Relaxed structures: Ga2SeTe2

A uniaxial stress strained Ga2SeTe2 along [100]. Positive strain is tensile. Indices refer to the conventional cell of the ordered crystal (Imm2). The atoms and the rest of the lattice relaxed, so that the only stress is the imposed one.

Ga2SeTe2 (Imm2), relaxed in PBEsol (VASP):
{"group": "Imm2", "cell": {"a": 4.113, "b": 12.079, "c": 5.806}, "sites": [["Ga", "4d", 0, 0.1543, 0.9994], ["Se", "2a", 0, 0, 0.7494], ["Te", "4d", 0, 0.3489, 0.7921]]}

Ga2SeTe2 (Imm2), +0.75% uniaxial strain along [100], relaxed in HSE06 (VASP):
{"group": "Imm2", "cell": {"a": 4.179, "b": 12.207, "c": 5.974}, "sites": [["Ga", "4d", 0, 0.1551, 0.9984], ["Se", "2a", 0, 0, 0.2331], ["Te", "4d", 0, 0.3434, 0.2188]]}

Ga2SeTe2 (Imm2), +0.75% uniaxial strain along [100], relaxed in PBEsol (VASP):
{"group": "Imm2", "cell": {"a": 4.144, "b": 12.081, "c": 5.785}, "sites": [["Ga", "4d", 0, 0.1543, 0.9999], ["Se", "2a", 0, 0, 0.749], ["Te", "4d", 0, 0.3489, 0.7918]]}

Ga2SeTe2 (Imm2), +0.75% uniaxial strain along [100], relaxed in r2SCAN (VASP):
{"group": "Imm2", "cell": {"a": 4.179, "b": 12.219, "c": 5.943}, "sites": [["Ga", "4d", 0, 0.1549, 0.9989], ["Se", "2a", 0, 0, 0.2355], ["Te", "4d", 0, 0.3439, 0.2172]]}

Ga2SeTe2 (Imm2), +1.5% uniaxial strain along [100], relaxed in HSE06 (VASP):
{"group": "Imm2", "cell": {"a": 4.21, "b": 12.209, "c": 5.957}, "sites": [["Ga", "4d", 0, 0.1552, 0.998], ["Se", "2a", 0, 0, 0.2332], ["Te", "4d", 0, 0.3433, 0.2192]]}

Ga2SeTe2 (Imm2), +1.5% uniaxial strain along [100], relaxed in PBEsol (VASP):
{"group": "Imm2", "cell": {"a": 4.174, "b": 12.083, "c": 5.765}, "sites": [["Ga", "4d", 0, 0.1544, 0.9996], ["Se", "2a", 0, 0, 0.2512], ["Te", "4d", 0, 0.3489, 0.2086]]}

Ga2SeTe2 (Imm2), +1.5% uniaxial strain along [100], relaxed in r2SCAN (VASP):
{"group": "Imm2", "cell": {"a": 4.21, "b": 12.221, "c": 5.924}, "sites": [["Ga", "4d", 0, 0.155, 0.0015], ["Se", "2a", 0, 0, 0.7644], ["Te", "4d", 0, 0.3439, 0.7825]]}

Ga2SeTe2 (Imm2), +2.25% uniaxial strain along [100], relaxed in HSE06 (VASP):
{"group": "Imm2", "cell": {"a": 4.241, "b": 12.211, "c": 5.938}, "sites": [["Ga", "4d", 0, 0.1553, 0.0024], ["Se", "2a", 0, 0, 0.7667], ["Te", "4d", 0, 0.3433, 0.7804]]}

Ga2SeTe2 (Imm2), +2.25% uniaxial strain along [100], relaxed in PBEsol (VASP):
{"group": "Imm2", "cell": {"a": 4.205, "b": 12.086, "c": 5.744}, "sites": [["Ga", "4d", 0, 0.1544, 0.0008], ["Se", "2a", 0, 0, 0.7484], ["Te", "4d", 0, 0.3488, 0.7911]]}

Ga2SeTe2 (Imm2), +2.25% uniaxial strain along [100], relaxed in r2SCAN (VASP):
{"group": "Imm2", "cell": {"a": 4.241, "b": 12.223, "c": 5.899}, "sites": [["Ga", "4d", 0, 0.1551, 0.0018], ["Se", "2a", 0, 0, 0.7641], ["Te", "4d", 0, 0.3439, 0.7823]]}

Ga2SeTe2 (Imm2), +2.25% uniaxial strain along [100], other dimensions held, relaxed in HSE06 (VASP):
{"group": "Imm2", "cell": {"a": 4.241, "b": 12.205, "c": 5.991}, "sites": [["Ga", "4d", 0, 0.1556, 0.0027], ["Se", "2a", 0, 0, 0.7698], ["Te", "4d", 0, 0.3427, 0.7786]]}

Ga2SeTe2 (Imm2), +2.25% uniaxial strain along [100], other dimensions held, relaxed in PBEsol (VASP):
{"group": "Imm2", "cell": {"a": 4.205, "b": 12.078, "c": 5.806}, "sites": [["Ga", "4d", 0, 0.1547, 0.9988], ["Se", "2a", 0, 0, 0.248], ["Te", "4d", 0, 0.3483, 0.2109]]}

Ga2SeTe2 (Imm2), +2.25% uniaxial strain along [100], other dimensions held, relaxed in r2SCAN (VASP):
{"group": "Imm2", "cell": {"a": 4.241, "b": 12.215, "c": 5.966}, "sites": [["Ga", "4d", 0, 0.1555, 0.9978], ["Se", "2a", 0, 0, 0.2324], ["Te", "4d", 0, 0.3433, 0.2198]]}
